Relaxed crystal structures

CuAlSi (F-43m), relaxed in LDA:
{"group": "F-43m", "cell": {"a": 5.567}, "sites": [["Cu", "4a", 0, 0, 0], ["Al", "4c", 0.25, 0.25, 0.25], ["Si", "4d", 0.75, 0.75, 0.75]]}

NbCuBe (Imma), relaxed in r2SCAN:
{"group": "Imma", "cell": {"a": 4.772, "b": 4.759, "c": 6.64}, "sites": [["Nb", "4e", 0, 0.25, 0.6195], ["Cu", "4a", 0, 0, 0], ["Be", "4c", 0.25, 0.25, 0.25]]}

RuCu2Be3 (P-3m1), relaxed in r2SCAN:
{"group": "P-3m1", "cell": {"a": 3.831, "c": 4.674}, "sites": [["Ru", "1a", 0, 0, 0], ["Cu", "2d", "1/3", "2/3", 0.3377], ["Be", "1b", 0, 0, 0.5], ["Be", "2d", "1/3", "2/3", 0.8402]]}

RuCu2Be3 (P4/mmm), relaxed in r2SCAN:
{"group": "P4/mmm", "cell": {"a": 2.751, "c": 7.921}, "sites": [["Ru", "1a", 0, 0, 0], ["Cu", "2g", 0, 0, 0.3389], ["Be", "2h", 0.5, 0.5, 0.168], ["Be", "1d", 0.5, 0.5, 0.5]]}

CuBeP (P4/nmm), relaxed in r2SCAN:
{"group": "P4/nmm", "origin": 1, "cell": {"a": 3.532, "c": 5.884}, "sites": [["Be", "2a", 0, 0, 0], ["Cu", "2c", 0, 0.5, 0.3954], ["P", "2c", 0, 0.5, 0.7763]]}

OsCu2Be3 (P-3m1), relaxed in r2SCAN:
{"group": "P-3m1", "cell": {"a": 3.859, "c": 4.679}, "sites": [["Os", "1a", 0, 0, 0], ["Cu", "2d", "1/3", "2/3", 0.3333], ["Be", "1b", 0, 0, 0.5], ["Be", "2d", "1/3", "2/3", 0.8394]]}

OsCu2Be3 (P4/mmm), relaxed in r2SCAN:
{"group": "P4/mmm", "cell": {"a": 2.75, "c": 8.006}, "sites": [["Os", "1a", 0, 0, 0], ["Cu", "2g", 0, 0, 0.3397], ["Be", "2h", 0.5, 0.5, 0.1708], ["Be", "1d", 0.5, 0.5, 0.5]]}
